Relaxed crystal structures

ZnGeO3 (Pnma), relaxed in r2SCANh:
{"group": "Pnma", "cell": {"a": 5.059, "b": 7.283, "c": 4.973}, "sites": [["Zn", "4c", 0.0395, 0.25, 0.4949], ["Ge", "4a", 0, 0, 0], ["O", "4c", 0.4432, 0.25, 0.6136], ["O", "8d", 0.1914, 0.5604, 0.6854]]}

CuZn7Ge7TaO24 (P1), relaxed in r2SCANh:
{"group": "P1", "cell": {"a": 7.166, "b": 7.312, "c": 7.159, "alpha": 89.61, "beta": 91.43, "gamma": 90.65}, "sites": [["Cu", "1a", 0.2613, 0.2525, 0.2444], ["Zn", "1a", 0.7607, 0.258, 0.7203], ["Zn", "1a", 0.2732, 0.26, 0.7275], ["Zn", "1a", 0.7692, 0.2607, 0.2425], ["Zn", "1a", 0.7273, 0.7406, 0.7718], ["Zn", "1a", 0.2407, 0.7476, 0.2843], ["Zn", "1a", 0.7214, 0.7487, 0.2685], ["Zn", "1a", 0.2379, 0.7389, 0.7622], ["Ta", "1a", 0.0082, 0.0073, 0.0046], ["Ge", "1a", 0.5011, 0.0021, 0.5008], ["Ge", "1a", 0.5041, 0.0048, 0.0006], ["Ge", "1a", -0.0014, -0.0026, 0.5047], ["Ge", "1a", 0.0022, 0.5028, 0.0017], ["Ge", "1a", 0.4995, 0.4989, 0.4991], ["Ge", "1a", 0.4993, 0.4978, 0.003], ["Ge", "1a", -0.0016, 0.5011, 0.4986], ["O", "1a", 0.5443, 0.2522, 0.079], ["O", "1a", 0.0268, 0.25, 0.5872], ["O", "1a", 0.4215, 0.2501, 0.4833], ["O", "1a", 0.9202, 0.259, 0.9593], ["O", "1a", 0.4699, 0.7521, 0.9179], ["O", "1a", 0.9685, 0.7482, 0.4138], ["O", "1a", 0.5826, 0.75, 0.5289], ["O", "1a", 0.0888, 0.7454, 0.0386], ["O", "1a", 0.4473, 0.5633, 0.2473], ["O", "1a", 0.9482, 0.5672, 0.7466], ["O", "1a", 0.2528, 0.5601, 0.5493], ["O", "1a", 0.754, 0.5678, 0.0555], ["O", "1a", 0.4395, 0.9411, 0.2475], ["O", "1a", 0.9383, 0.9344, 0.7434], ["O", "1a", 0.253, 0.9357, 0.5606], ["O", "1a", 0.7486, 0.9422, 0.0636], ["O", "1a", 0.5613, 0.448, 0.7544], ["O", "1a", 0.0404, 0.4321, 0.2518], ["O", "1a", 0.7449, 0.4394, 0.4498], ["O", "1a", 0.2486, 0.4466, 0.9323], ["O", "1a", 0.5744, 0.0551, 0.7521], ["O", "1a", 0.0582, 0.0543, 0.2629], ["O", "1a", 0.7487, 0.0593, 0.4358], ["O", "1a", 0.2614, 0.0598, 0.9247]]}

Zn7SnGe8O24 (Pm), relaxed in r2SCANh:
{"group": "Pm", "cell": {"a": 7.201, "b": 7.326, "c": 7.166, "beta": 91.02}, "sites": [["Sn", "1a", 0.2615, 0, 0.2354], ["Zn", "1a", 0.7583, 0, 0.7354], ["Zn", "1a", 0.256, 0, 0.7374], ["Zn", "1a", 0.7776, 0, 0.2353], ["Zn", "1b", 0.7289, 0.5, 0.7749], ["Zn", "1b", 0.2368, 0.5, 0.2764], ["Zn", "1b", 0.7273, 0.5, 0.2636], ["Zn", "1b", 0.2319, 0.5, 0.7644], ["Ge", "2c", -0.0026, 0.2555, -0.005], ["Ge", "2c", 0.5019, 0.2529, 0.5064], ["Ge", "2c", 0.5045, 0.2517, -0.0024], ["Ge", "2c", -0.0093, 0.2548, 0.5015], ["O", "1a", 0.5612, 0, 0.0604], ["O", "1a", 0.0273, 0, 0.5754], ["O", "1a", 0.425, 0, 0.5093], ["O", "1a", 0.9285, 0, 0.9609], ["O", "1b", 0.4678, 0.5, 0.9176], ["O", "1b", 0.9627, 0.5, 0.4191], ["O", "1b", 0.583, 0.5, 0.5284], ["O", "1b", 0.0862, 0.5, 0.032], ["O", "2c", 0.4435, 0.3089, 0.2463], ["O", "2c", 0.9417, 0.3145, 0.746], ["O", "2c", 0.2504, 0.3134, 0.5495], ["O", "2c", 0.753, 0.3161, 0.0545], ["O", "2c", 0.5718, 0.2047, 0.7542], ["O", "2c", 0.0328, 0.2004, 0.2505], ["O", "2c", 0.7424, 0.1896, 0.4419], ["O", "2c", 0.2494, 0.1994, 0.9295]]}

Zn8RhGe6TaO24 (P-1), relaxed in r2SCANh:
{"group": "P-1", "cell": {"a": 7.175, "b": 7.386, "c": 7.161, "alpha": 90.09, "beta": 91.15, "gamma": 90.23}, "sites": [["Zn", "2i", 0.2756, 0.2634, 0.232], ["Zn", "2i", 0.7619, 0.2534, 0.722], ["Zn", "2i", 0.2712, 0.2537, 0.7274], ["Zn", "2i", 0.7709, 0.2624, 0.2375], ["Ta", "1a", 0, 0, 0], ["Ge", "1f", 0.5, 0, 0.5], ["Ge", "1d", 0.5, 0, 0], ["Ge", "1b", 0, 0, 0.5], ["Rh", "1c", 0, 0.5, 0], ["Ge", "1h", 0.5, 0.5, 0.5], ["Ge", "1e", 0.5, 0.5, 0], ["Ge", "1g", 0, 0.5, 0.5], ["O", "2i", 0.5337, 0.2458, 0.0867], ["O", "2i", 0.0224, 0.2498, 0.5928], ["O", "2i", 0.4168, 0.2484, 0.4778], ["O", "2i", 0.9047, 0.2464, 0.9678], ["O", "2i", 0.4269, 0.5489, 0.2488], ["O", "2i", 0.9476, 0.5805, 0.7341], ["O", "2i", 0.2567, 0.5557, 0.5599], ["O", "2i", 0.7373, 0.5679, 0.0663], ["O", "2i", 0.4336, 0.9409, 0.248], ["O", "2i", 0.9334, 0.9386, 0.7387], ["O", "2i", 0.2523, 0.9395, 0.5662], ["O", "2i", 0.7447, 0.9345, 0.0639]]}

Zn8Ge6IrTaO24 (P-1), relaxed in r2SCANh:
{"group": "P-1", "cell": {"a": 7.182, "b": 7.401, "c": 7.166, "alpha": 90.35, "beta": 91.15, "gamma": 90.05}, "sites": [["Zn", "2i", 0.2764, 0.2616, 0.2333], ["Zn", "2i", 0.7617, 0.2528, 0.7222], ["Zn", "2i", 0.271, 0.2523, 0.7269], ["Zn", "2i", 0.7689, 0.2613, 0.2388], ["Ta", "1a", 0, 0, 0], ["Ge", "1f", 0.5, 0, 0.5], ["Ge", "1d", 0.5, 0, 0], ["Ge", "1b", 0, 0, 0.5], ["Ir", "1c", 0, 0.5, 0], ["Ge", "1h", 0.5, 0.5, 0.5], ["Ge", "1e", 0.5, 0.5, 0], ["Ge", "1g", 0, 0.5, 0.5], ["O", "2i", 0.5325, 0.2447, 0.0872], ["O", "2i", 0.0216, 0.2504, 0.5937], ["O", "2i", 0.4172, 0.2482, 0.4786], ["O", "2i", 0.9024, 0.2452, 0.9699], ["O", "2i", 0.4246, 0.5476, 0.2486], ["O", "2i", 0.9477, 0.5839, 0.733], ["O", "2i", 0.257, 0.5559, 0.5599], ["O", "2i", 0.7353, 0.5661, 0.0704], ["O", "2i", 0.4341, 0.9406, 0.2481], ["O", "2i", 0.933, 0.9402, 0.738], ["O", "2i", 0.2524, 0.9404, 0.5664], ["O", "2i", 0.7452, 0.9332, 0.0628]]}

Zn8Ge6IrNbO24 (P-1), no spin, relaxed in r2SCANh:
{"group": "P-1", "cell": {"a": 7.179, "b": 7.4, "c": 7.166, "alpha": 90.33, "beta": 91.12, "gamma": 90.12}, "sites": [["Zn", "2i", 0.2763, 0.2613, 0.2329], ["Zn", "2i", 0.7618, 0.2526, 0.7227], ["Zn", "2i", 0.2706, 0.2522, 0.7269], ["Zn", "2i", 0.7697, 0.2604, 0.2391], ["Nb", "1a", 0, 0, 0], ["Ge", "1f", 0.5, 0, 0.5], ["Ge", "1d", 0.5, 0, 0], ["Ge", "1b", 0, 0, 0.5], ["Ir", "1c", 0, 0.5, 0], ["Ge", "1h", 0.5, 0.5, 0.5], ["Ge", "1e", 0.5, 0.5, 0], ["Ge", "1g", 0, 0.5, 0.5], ["O", "2i", 0.5337, 0.245, 0.087], ["O", "2i", 0.0211, 0.2505, 0.5938], ["O", "2i", 0.4172, 0.2482, 0.4785], ["O", "2i", 0.9038, 0.2453, 0.9696], ["O", "2i", 0.4248, 0.548, 0.2488], ["O", "2i", 0.9476, 0.5839, 0.7331], ["O", "2i", 0.257, 0.5554, 0.5607], ["O", "2i", 0.7354, 0.568, 0.0686], ["O", "2i", 0.4337, 0.941, 0.2481], ["O", "2i", 0.9328, 0.94, 0.7377], ["O", "2i", 0.2525, 0.9407, 0.5667], ["O", "2i", 0.7448, 0.9339, 0.0629]]}

Zn8Ge6IrNbO24 (P-1), relaxed in r2SCANh:
{"group": "P-1", "cell": {"a": 7.179, "b": 7.4, "c": 7.166, "alpha": 90.33, "beta": 91.12, "gamma": 90.12}, "sites": [["Zn", "2i", 0.2764, 0.2613, 0.2329], ["Zn", "2i", 0.7618, 0.2526, 0.7228], ["Zn", "2i", 0.2706, 0.2523, 0.7269], ["Zn", "2i", 0.7697, 0.2604, 0.2391], ["Nb", "1a", 0, 0, 0], ["Ge", "1f", 0.5, 0, 0.5], ["Ge", "1d", 0.5, 0, 0], ["Ge", "1b", 0, 0, 0.5], ["Ir", "1c", 0, 0.5, 0], ["Ge", "1h", 0.5, 0.5, 0.5], ["Ge", "1e", 0.5, 0.5, 0], ["Ge", "1g", 0, 0.5, 0.5], ["O", "2i", 0.5337, 0.245, 0.087], ["O", "2i", 0.0211, 0.2505, 0.5938], ["O", "2i", 0.4172, 0.2482, 0.4785], ["O", "2i", 0.9038, 0.2453, 0.9696], ["O", "2i", 0.4248, 0.548, 0.2488], ["O", "2i", 0.9476, 0.5839, 0.7331], ["O", "2i", 0.257, 0.5554, 0.5607], ["O", "2i", 0.7354, 0.568, 0.0686], ["O", "2i", 0.4337, 0.941, 0.2482], ["O", "2i", 0.9328, 0.94, 0.7377], ["O", "2i", 0.2525, 0.9407, 0.5667], ["O", "2i", 0.7448, 0.9339, 0.0629]]}

CuZn7Ge8O23F (Pm), no spin, relaxed in r2SCANh:
{"group": "Pm", "cell": {"a": 7.089, "b": 7.351, "c": 7.09, "beta": 91.32}, "sites": [["Cu", "1a", 0.2569, 0, 0.217], ["Zn", "1a", 0.7635, 0, 0.7232], ["Zn", "1a", 0.2683, 0, 0.7449], ["Zn", "1a", 0.7783, 0, 0.2349], ["Zn", "1b", 0.7391, 0.5, 0.7913], ["Zn", "1b", 0.2313, 0.5, 0.2698], ["Zn", "1b", 0.7328, 0.5, 0.2582], ["Zn", "1b", 0.2249, 0.5, 0.7701], ["Ge", "2c", 0.0003, 0.2474, 0.0006], ["Ge", "2c", 0.5047, 0.2667, 0.5045], ["Ge", "2c", 0.4975, 0.2468, 0.0033], ["Ge", "2c", 0.0002, 0.2498, 0.499], ["O", "1a", 0.5367, 0, 0.0833], ["O", "1a", 0.0362, 0, 0.5827], ["F", "1a", 0.4254, 0, 0.4729], ["O", "1a", 0.9166, 0, 0.9641], ["O", "1b", 0.4692, 0.5, 0.9174], ["O", "1b", 0.9694, 0.5, 0.4154], ["O", "1b", 0.5943, 0.5, 0.54], ["O", "1b", 0.0812, 0.5, 0.0296], ["O", "2c", 0.4452, 0.3161, 0.2515], ["O", "2c", 0.9409, 0.3101, 0.7458], ["O", "2c", 0.2556, 0.3111, 0.5583], ["O", "2c", 0.7512, 0.3123, 0.0535], ["O", "2c", 0.5535, 0.1854, 0.7507], ["O", "2c", 0.0488, 0.1913, 0.2525], ["O", "2c", 0.7431, 0.1863, 0.444], ["O", "2c", 0.2468, 0.1969, 0.9351]]}

Zn8RhGe6AsO24 (P-1), no spin, relaxed in r2SCANh:
{"group": "P-1", "cell": {"a": 7.131, "b": 7.303, "c": 7.123, "alpha": 90.65, "beta": 91.19, "gamma": 89.79}, "sites": [["Zn", "2i", 0.2707, 0.2564, 0.227], ["Zn", "2i", 0.7659, 0.2499, 0.7259], ["Zn", "2i", 0.2721, 0.2502, 0.7293], ["Zn", "2i", 0.7732, 0.2585, 0.2347], ["As", "1a", 0, 0, 0], ["Ge", "1f", 0.5, 0, 0.5], ["Ge", "1d", 0.5, 0, 0], ["Ge", "1b", 0, 0, 0.5], ["Rh", "1c", 0, 0.5, 0], ["Ge", "1h", 0.5, 0.5, 0.5], ["Ge", "1e", 0.5, 0.5, 0], ["Ge", "1g", 0, 0.5, 0.5], ["O", "2i", 0.5295, 0.2429, 0.0866], ["O", "2i", 0.0255, 0.248, 0.5893], ["O", "2i", 0.4157, 0.247, 0.4731], ["O", "2i", 0.9068, 0.2343, 0.974], ["O", "2i", 0.4259, 0.5516, 0.2483], ["O", "2i", 0.9431, 0.5764, 0.7348], ["O", "2i", 0.256, 0.5573, 0.5616], ["O", "2i", 0.737, 0.5604, 0.0719], ["O", "2i", 0.4454, 0.9344, 0.2455], ["O", "2i", 0.9352, 0.943, 0.752], ["O", "2i", 0.2511, 0.9386, 0.5603], ["O", "2i", 0.7625, 0.9329, 0.0588]]}

Zn8Ge6IrSbO24 (P-1), relaxed in r2SCANh:
{"group": "P-1", "cell": {"a": 7.201, "b": 7.376, "c": 7.155, "alpha": 90.35, "beta": 91.05, "gamma": 89.84}, "sites": [["Zn", "2i", 0.2754, 0.2603, 0.2331], ["Zn", "2i", 0.7616, 0.2522, 0.7206], ["Zn", "2i", 0.2717, 0.254, 0.7268], ["Zn", "2i", 0.7644, 0.2627, 0.2378], ["Sb", "1a", 0, 0, 0], ["Ge", "1f", 0.5, 0, 0.5], ["Ge", "1d", 0.5, 0, 0], ["Ge", "1b", 0, 0, 0.5], ["Ir", "1c", 0, 0.5, 0], ["Ge", "1h", 0.5, 0.5, 0.5], ["Ge", "1e", 0.5, 0.5, 0], ["Ge", "1g", 0, 0.5, 0.5], ["O", "2i", 0.5278, 0.244, 0.0874], ["O", "2i", 0.023, 0.2488, 0.5934], ["O", "2i", 0.4174, 0.2481, 0.4779], ["O", "2i", 0.8948, 0.2444, 0.974], ["O", "2i", 0.4252, 0.5483, 0.2485], ["O", "2i", 0.9441, 0.5797, 0.7327], ["O", "2i", 0.2568, 0.5567, 0.5589], ["O", "2i", 0.7352, 0.5585, 0.075], ["O", "2i", 0.4377, 0.9385, 0.2473], ["O", "2i", 0.929, 0.9382, 0.7393], ["O", "2i", 0.2522, 0.9387, 0.5647], ["O", "2i", 0.7481, 0.9283, 0.0636]]}
